Relaxed point defects in Al3As5O12 (R3)

Each is one defect in a periodic cell, named by the atoms that it adds and removes. Nearby atoms may have rearranged, and its site needn't be the most stable one. Unless it was free, the lattice is the bulk crystal's, which may come from another functional.

N in place of one O atom (Al12As20NO47, charge -1), loosely relaxed in r2SCAN:
80
Lattice="-6.9481 -4.0115 5.8207 0 8.0229 5.8207 -6.9481 4.0115 -5.8207" pbc="T T T"
O -9.001 2.441 -2.45
N -4.712 3.134 -2.386
O -7.253 6.57 -2.388
As -6.397 3.877 -1.86
Al -9.221 1.009 -1.299
Al -3.171 3.565 -1.276
Al -8.483 7.422 -1.279
O -5.777 5.292 -0.882
O -6.265 2.391 -0.792
O -8.805 4.118 -0.748
O -10.645 1.612 -0.341
O -3 2.031 -0.295
O -7.193 8.332 -0.348
O -8.145 0.998 0.318
O -3.667 4.498 0.348
O -8.99 6.502 0.339
O -5.382 0.413 0.628
O -10.958 4.39 0.72
O -4.604 7.198 0.672
As -9.146 4.745 0.849
As -6.627 1.672 0.984
As -5.013 5.481 1.018
As -3.552 1.967 1.431
As -10.421 2.127 1.383
As -6.934 7.938 1.403
As -11.557 -0.834 1.559
Al -8.496 -0.572 1.582
As -0.427 2.474 1.616
Al -2.174 4.981 1.607
Al -10.123 7.472 1.618
As -8.894 10.469 1.566
O -10.079 0.313 1.792
O -8.665 8.57 1.756
O -2.174 3.151 1.882
O -2.642 0.559 2.038
O -12.101 2.052 2.028
O -6.104 9.399 1.992
O -7.215 0.335 2.552
O -3.653 5.576 2.562
O -10.002 6.03 2.671
O -8.962 -1.457 3.311
O -1.238 5.036 3.308
O -10.702 8.478 3.262
O -4.645 -0.879 3.499
O -12.375 4.497 3.493
O -3.828 8.459 3.468
Al -5.436 9.261 3.725
Al -3.082 0.044 3.763
Al -12.28 2.7 3.755
As -5.101 -2.56 3.904
As -2.15 8.898 3.938
O -3.574 1.819 4.01
O -10.523 2.337 3.991
As -13.608 5.701 3.967
O -6.73 8.012 4.001
As -6.978 -0.006 4.308
As -3.468 6.005 4.33
As -10.462 6.045 4.365
As -8.896 2.617 4.509
As -4.708 3.038 4.513
As -7.307 6.443 4.489
O -8.668 0.659 4.646
O -3.164 4.228 4.722
O -9.056 7.221 4.721
O -6.143 1.455 4.978
O -9.558 4.615 5.036
O -5.156 5.982 4.952
O -7.256 6.546 6.326
O -8.986 2.514 6.358
O -4.616 2.966 6.356
Al -5.543 1.283 6.75
Al -5.333 6.64 6.689
Al -10.02 4.148 6.766
O -3.592 6.178 6.9
O -6.987 0.132 6.968
O -10.333 5.956 7.006
As -6.936 4.016 7.084
O -5.912 5.293 7.905
O -6.387 2.512 7.957
O -8.535 4.29 7.956

N in place of one O atom (Al12As20NO47, charge +1), loosely relaxed in r2SCAN:
80
Lattice="-6.9481 -4.0115 5.8207 0 8.0229 5.8207 -6.9481 4.0115 -5.8207" pbc="T T T"
O -8.987 2.477 -2.377
O -7.307 6.516 -2.44
N -4.643 3.083 -2.284
As -7.014 4.343 -1.864
O -5.822 2.653 -1.473
Al -9.193 0.99 -1.287
Al -8.535 7.414 -1.318
Al -3.162 3.547 -1.178
O -8.487 4.343 -0.873
O -5.899 5.395 -0.887
O -7.262 8.341 -0.386
O -10.615 1.606 -0.292
O -3.134 1.909 -0.33
O -8.094 1.081 0.219
O -3.768 4.489 0.36
O -8.995 6.595 0.391
O -10.812 4.451 0.601
O -4.665 7.172 0.652
O -5.366 0.313 0.825
As -5.144 5.47 0.988
As -9.171 4.973 1.109
As -6.678 1.474 1.203
As -6.944 7.903 1.321
As -3.555 1.929 1.416
As -10.383 2.088 1.449
As -0.361 2.442 1.51
As -11.64 -0.816 1.622
Al -8.661 -0.807 1.626
Al -2.334 4.97 1.609
Al -10.192 7.707 1.627
As -8.882 10.454 1.619
O -2.111 3.146 1.679
O -10.122 0.298 1.89
O -8.584 8.589 1.887
O -6.017 9.34 1.87
O -12.073 2.061 2.046
O -2.656 0.513 2.052
O -7.41 0.387 2.51
O -3.768 5.525 2.617
O -10.017 6.079 2.576
O -1.262 4.967 3.216
O -3.757 8.383 3.198
O -10.697 8.483 3.348
O -8.938 -1.482 3.374
O -12.382 4.495 3.485
Al -5.393 9.091 3.54
O -4.614 -0.87 3.561
Al -3.073 0.085 3.813
Al -12.236 2.725 3.762
As -13.648 5.697 3.882
As -2.122 8.851 3.916
As -5.078 -2.535 4.026
O -3.42 1.898 4.047
O -10.507 2.304 4.028
O -6.655 7.989 4.058
As -3.497 6.008 4.336
As -6.99 0.012 4.374
As -10.443 6.049 4.37
As -4.664 3.07 4.499
As -7.256 6.412 4.529
As -8.927 2.683 4.614
O -9.025 7.191 4.681
O -8.641 0.617 4.795
O -3.166 4.271 4.756
O -6.091 1.461 4.937
O -5.165 5.963 5.023
O -9.611 4.593 5.094
O -4.619 3.003 6.346
O -9.072 2.522 6.445
O -7.288 6.521 6.367
Al -5.463 1.29 6.703
Al -5.316 6.545 6.772
O -6.752 0.011 6.87
Al -10.108 4.15 6.918
O -3.571 5.932 6.983
O -10.273 6.056 6.997
As -6.915 4.002 7.09
O -6.379 2.452 7.913
O -8.482 4.326 7.967
O -5.904 5.241 7.959

N in place of one O atom (Al12As20NO47, charge +3, atomic moments summing to 1.5 μB), loosely relaxed in r2SCAN:
80
Lattice="-6.9481 -4.0115 5.8207 0 8.0229 5.8207 -6.9481 4.0115 -5.8207" pbc="T T T"
O -9.072 2.518 -2.37
O -7.512 6.328 -2.358
N -4.745 2.979 -2.132
As -7.155 4.578 -1.861
O -5.537 2.245 -1.447
Al -9.261 1.025 -1.289
O -8.596 4.403 -0.849
O -5.922 5.379 -0.803
O -2.946 2.068 -0.368
O -7.382 8.336 -0.41
O -10.684 1.705 -0.32
O -8.14 1.096 0.314
O -4.6 7.101 0.309
O -3.721 4.479 0.398
O -9.048 6.649 0.405
O -5.412 0.399 0.563
O -10.825 4.493 0.601
As -5.083 5.476 1.003
As -9.198 4.991 1.079
As -6.69 1.61 1.185
As -7.003 7.992 1.323
As -3.418 2.055 1.386
As -10.48 1.982 1.475
Al -8.565 -0.543 1.573
Al -2.23 4.985 1.6
Al -10.228 7.749 1.618
As -8.917 10.493 1.632
O -10.208 0.211 1.726
O -2.023 3.176 1.685
O -6.219 9.568 1.671
O -8.609 8.61 1.909
O -2.667 0.553 2.043
O -12.142 2.037 2.29
O -7.244 0.483 2.527
O -3.594 5.814 2.516
O -10.068 6.127 2.577
O -9.003 -1.355 3.231
O -1.215 4.891 3.211
O -10.721 8.502 3.345
O -4.696 -0.836 3.411
O -12.358 4.409 3.626
O -3.736 8.422 3.567
Al -3.151 0.126 3.79
As -5.129 -2.549 3.962
O -10.34 1.863 4.029
O -3.463 1.979 4.014
As -13.662 5.612 3.991
O -6.891 8.006 3.992
Al -11.945 2.727 4.119
As -10.58 6.008 4.306
As -3.265 6.127 4.266
As -6.793 -0.043 4.367
As -8.728 2.432 4.516
As -4.727 3.139 4.476
Al -1.724 3.367 4.5
Al -5.227 8.354 4.535
Al -10.033 -0.308 4.59
O -3.264 4.344 4.64
As -7.496 6.434 4.552
O -8.45 0.582 4.838
O -9.152 7.194 4.812
O -6.024 1.442 4.939
O -9.668 4.56 4.877
O -4.967 6.477 4.888
O -8.951 2.484 6.32
O -4.65 3.075 6.312
O -7.27 6.583 6.37
Al -10.012 4.039 6.635
Al -5.432 1.347 6.724
Al -5.306 6.568 6.789
O -6.629 -0.019 6.911
O -10.55 5.742 6.993
O -3.601 5.895 6.971
As -6.949 3.97 7.09
As -7.108 -1.61 7.355
As -11.848 6.771 7.44
O -6.383 2.449 7.928
O -8.576 4.307 7.89
O -5.941 5.247 7.944
As -9.003 4.976 9.714

N in place of one O atom (Al12As20NO47, atomic moments summing to 0.8 μB), loosely relaxed in r2SCAN:
80
Lattice="-6.9481 -4.0115 5.8207 0 8.0229 5.8207 -6.9481 4.0115 -5.8207" pbc="T T T"
O -8.999 2.446 -2.41
N -4.687 3.133 -2.39
O -7.222 6.597 -2.372
As -6.347 3.86 -1.824
Al -9.208 0.985 -1.286
Al -3.149 3.55 -1.263
Al -8.449 7.521 -1.332
O -5.724 5.293 -0.891
O -6.222 2.354 -0.783
O -8.914 4.083 -0.631
O -10.633 1.608 -0.325
O -2.94 2.033 -0.258
O -7.202 8.38 -0.306
O -8.127 0.948 0.31
O -9.039 6.564 0.277
O -3.609 4.498 0.364
O -4.582 7.21 0.62
O -5.339 0.369 0.663
O -11.124 4.453 0.719
As -9.432 4.922 0.798
As -6.611 1.622 0.999
As -4.972 5.487 1
As -3.568 1.947 1.438
As -10.405 2.097 1.399
As -6.885 7.933 1.419
As -11.542 -0.842 1.545
Al -8.494 -0.618 1.572
As -0.48 2.502 1.647
Al -2.116 4.98 1.598
Al -10.213 7.693 1.602
As -8.882 10.417 1.602
O -10.06 0.325 1.807
O -8.597 8.554 1.855
O -2.688 0.507 2.034
O -12.09 2.062 2.011
O -2.208 3.134 2.007
O -6.061 9.406 2
O -7.208 0.298 2.537
O -3.596 5.649 2.542
O -9.977 6.07 2.522
O -8.952 -1.467 3.312
O -10.726 8.449 3.307
O -1.211 5.072 3.351
O -4.661 -0.929 3.476
O -12.367 4.512 3.5
O -3.806 8.459 3.502
Al -12.248 2.709 3.744
Al -5.403 9.242 3.735
Al -3.123 0.011 3.765
As -2.129 8.888 3.938
As -5.129 -2.583 3.952
O -3.681 1.742 4.028
O -10.492 2.329 3.965
As -13.568 5.73 4.005
O -6.662 7.977 3.998
As -6.986 -0.011 4.294
As -10.407 6.049 4.294
As -3.447 6.003 4.319
As -8.856 2.593 4.472
As -4.746 3.036 4.478
As -7.213 6.4 4.477
O -8.668 0.656 4.601
O -3.177 4.207 4.644
O -9.01 7.195 4.635
O -6.222 1.493 4.97
O -9.53 4.629 4.972
O -5.136 5.973 4.976
O -8.952 2.527 6.318
O -4.665 3.028 6.332
O -7.239 6.511 6.319
Al -5.685 1.37 6.74
Al -9.995 4.146 6.705
Al -5.311 6.597 6.736
O -7.133 0.202 6.976
O -3.582 5.904 6.959
O -10.294 5.976 6.966
As -6.964 4.047 7.09
O -8.562 4.291 7.943
O -6.408 2.546 7.984
O -5.942 5.287 7.956

N in place of one O atom (Al12As20NO47, charge +2, atomic moments summing to 0.7 μB), loosely relaxed in r2SCAN:
80
Lattice="-6.9481 -4.0115 5.8207 0 8.0229 5.8207 -6.9481 4.0115 -5.8207" pbc="T T T"
O -9.069 2.514 -2.363
O -7.517 6.328 -2.351
N -4.693 2.961 -2.219
As -7.141 4.568 -1.854
O -5.501 2.244 -1.443
Al -9.257 1.019 -1.281
O -8.593 4.406 -0.853
O -5.928 5.397 -0.796
O -2.922 2.055 -0.378
O -7.381 8.355 -0.388
O -10.687 1.655 -0.299
O -8.132 1.108 0.285
O -4.605 7.111 0.335
O -3.715 4.481 0.37
O -9.068 6.652 0.398
O -5.415 0.392 0.526
O -10.841 4.51 0.596
As -5.074 5.468 0.999
As -9.219 4.998 1.087
As -6.682 1.602 1.156
As -3.41 2.049 1.365
As -6.989 7.963 1.361
As -10.46 1.982 1.503
Al -8.582 -0.58 1.591
Al -2.228 4.981 1.586
Al -10.232 7.739 1.622
As -8.899 10.472 1.642
O -2.025 3.177 1.681
O -10.148 0.259 1.835
O -6.155 9.432 1.835
O -8.62 8.601 1.915
O -2.656 0.555 2.038
O -12.15 2.056 2.304
O -7.231 0.462 2.502
O -3.595 5.79 2.511
O -10.075 6.126 2.585
O -8.957 -1.401 3.236
O -1.217 4.889 3.215
O -10.72 8.507 3.342
O -4.682 -0.828 3.449
O -12.377 4.419 3.643
O -3.714 8.382 3.557
Al -3.14 0.132 3.782
As -5.118 -2.537 3.975
O -10.35 1.959 4.025
O -3.48 1.971 4.006
As -13.676 5.611 4.016
O -6.918 7.973 3.989
Al -11.963 2.747 4.126
As -10.583 6.012 4.339
As -3.28 6.139 4.257
As -6.825 -0.031 4.35
Al -10.071 -0.338 4.539
As -8.739 2.466 4.518
As -4.723 3.145 4.47
Al -1.715 3.381 4.511
Al -5.255 8.426 4.47
O -3.266 4.341 4.638
As -7.507 6.411 4.554
O -8.492 0.591 4.785
O -9.161 7.187 4.811
O -6.055 1.452 4.936
O -9.656 4.564 4.886
O -4.981 6.466 4.861
O -8.953 2.489 6.323
O -4.659 3.083 6.307
O -7.281 6.575 6.366
Al -5.451 1.355 6.713
Al -10.023 4.078 6.658
Al -5.306 6.57 6.746
O -6.644 -0.008 6.918
O -10.536 5.783 6.962
O -3.593 5.919 6.962
As -6.944 3.976 7.089
As -7.091 -1.61 7.364
As -11.911 6.789 7.417
O -6.383 2.458 7.924
O -8.56 4.294 7.895
O -5.924 5.26 7.927
As -8.983 4.947 9.725
